Relaxed crystal structures

NbCoCuIn (F-43m), relaxed in r2SCAN:
{"group": "F-43m", "cell": {"a": 6.19}, "sites": [["Nb", "4a", 0, 0, 0], ["In", "4b", 0.5, 0.5, 0.5], ["Co", "4c", 0.25, 0.25, 0.25], ["Cu", "4d", 0.75, 0.75, 0.75]]}

Nb3Co3CuInSn2 (Imm2), relaxed in r2SCAN:
{"group": "Imm2", "cell": {"a": 4.239, "b": 12.734, "c": 6.047}, "sites": [["In", "2a", 0, 0, 0.995], ["Sn", "4d", 0, 0.3297, 0.0068], ["Nb", "2a", 0, 0, 0.5175], ["Nb", "4d", 0, 0.3298, 0.496], ["Co", "2b", 0, 0.5, 0.2459], ["Co", "4d", 0, 0.1661, 0.2569], ["Cu", "2b", 0, 0.5, 0.7503]]}

Ti3Pt2CuInSn2 (Imm2), relaxed in r2SCAN:
{"group": "Imm2", "cell": {"a": 4.336, "b": 13.024, "c": 6.139}, "sites": [["In", "2a", 0, 0, 0.995], ["Sn", "4d", 0, 0.3377, 0.0216], ["Ti", "2a", 0, 0, 0.5035], ["Ti", "4d", 0, 0.3337, 0.5169], ["Cu", "2b", 0, 0.5, 0.2596], ["Pt", "4d", 0, 0.1668, 0.2641]]}

Hf3Co2CuInSb2 (Imm2), relaxed in r2SCAN:
{"group": "Imm2", "cell": {"a": 4.294, "b": 12.879, "c": 6.092}, "sites": [["In", "2a", 0, 0, 0.997], ["Sb", "4d", 0, 0.3295, 0.0038], ["Hf", "2a", 0, 0, 0.4818], ["Hf", "4d", 0, 0.3341, 0.513], ["Cu", "2b", 0, 0.5, 0.2428], ["Co", "4d", 0, 0.1699, 0.2615]]}

Hf3Ir2CuInSb2 (Imm2), relaxed in PBEsol:
{"group": "Imm2", "cell": {"a": 4.414, "b": 13.208, "c": 6.236}, "sites": [["In", "2a", 0, 0, 0.996], ["Sb", "4d", 0, 0.3339, 0.0138], ["Hf", "2a", 0, 0, 0.5], ["Hf", "4d", 0, 0.3365, 0.5132], ["Cu", "2b", 0, 0.5, 0.2505], ["Ir", "4d", 0, 0.168, 0.2646]]}

Hf3Co2CuInSb2 (P3m1), relaxed in r2SCAN:
{"group": "P3m1", "cell": {"a": 4.295, "c": 10.522}, "sites": [["In", "1a", 0, 0, 0], ["Sb", "1c", "2/3", "1/3", 0.3311], ["Sb", "1b", "1/3", "2/3", 0.6593], ["Co", "1a", 0, 0, 0.2541], ["Co", "1c", "2/3", "1/3", 0.5826], ["Cu", "1b", "1/3", "2/3", 0.9108], ["Hf", "1a", 0, 0, 0.4964], ["Hf", "1c", "2/3", "1/3", 0.827], ["Hf", "1b", "1/3", "2/3", 0.1683]]}

Hf3Co2CuInSb2 (P3m1), relaxed in r2SCAN:
{"group": "P3m1", "cell": {"a": 4.297, "c": 21.022}, "sites": [["In", "1a", 0, 0, 0], ["In", "1c", "2/3", "1/3", 0.1712], ["Sb", "1b", "1/3", "2/3", 0.3369], ["Sb", "1a", 0, 0, 0.5017], ["Sb", "1c", "2/3", "1/3", 0.6662], ["Sb", "1b", "1/3", "2/3", 0.8301], ["Cu", "1a", 0, 0, 0.1258], ["Co", "1c", "2/3", "1/3", 0.2983], ["Co", "1b", "1/3", "2/3", 0.4624], ["Co", "1a", 0, 0, 0.627], ["Co", "1c", "2/3", "1/3", 0.7916], ["Cu", "1b", "1/3", "2/3", 0.9563], ["Hf", "1a", 0, 0, 0.2553], ["Hf", "1c", "2/3", "1/3", 0.4197], ["Hf", "1b", "1/3", "2/3", 0.5841], ["Hf", "1a", 0, 0, 0.7486], ["Hf", "1c", "2/3", "1/3", 0.9141], ["Hf", "1b", "1/3", "2/3", 0.0856]]}

Hf3CoIrCuInSb2 (P3m1), relaxed in r2SCAN:
{"group": "P3m1", "cell": {"a": 4.37, "c": 10.67}, "sites": [["In", "1a", 0, 0, 0], ["Sb", "1c", "2/3", "1/3", 0.3495], ["Sb", "1b", "1/3", "2/3", 0.6701], ["Ir", "1a", 0, 0, 0.2613], ["Co", "1c", "2/3", "1/3", 0.5961], ["Cu", "1b", "1/3", "2/3", 0.9163], ["Hf", "1a", 0, 0, 0.5145], ["Hf", "1c", "2/3", "1/3", 0.8353], ["Hf", "1b", "1/3", "2/3", 0.1706]]}

Hf3Pt2CuInGe2 (P3m1), relaxed in r2SCAN:
{"group": "P3m1", "cell": {"a": 4.341, "c": 10.671}, "sites": [["In", "1a", 0, 0, 0], ["Ge", "1c", "2/3", "1/3", 0.3415], ["Ge", "1b", "1/3", "2/3", 0.68], ["Pt", "1a", 0, 0, 0.2612], ["Pt", "1c", "2/3", "1/3", 0.5916], ["Cu", "1b", "1/3", "2/3", 0.9165], ["Hf", "1a", 0, 0, 0.5088], ["Hf", "1c", "2/3", "1/3", 0.8383], ["Hf", "1b", "1/3", "2/3", 0.1738]]}

Hf3CoIrCuInSb2 (Pm), relaxed in r2SCAN:
{"group": "Pm", "cell": {"a": 7.18, "b": 3.747, "c": 7.265, "beta": 121.99}, "sites": [["Hf", "1b", 0.6, 0.5, 0], ["Hf", "1b", -0.0052, 0.5, 0.6261], ["Hf", "1b", 0.4107, 0.5, 0.4377], ["Sb", "1a", 0.2768, 0, 0.0072], ["Sb", "1a", 0.012, 0, 0.306], ["In", "1a", 0.7429, 0, 0.7706], ["Co", "1a", 0.3493, 0, 0.6963], ["Ir", "1a", 0.6723, 0, 0.3683], ["Cu", "1b", 0.0158, 0.5, 0.0337]]}
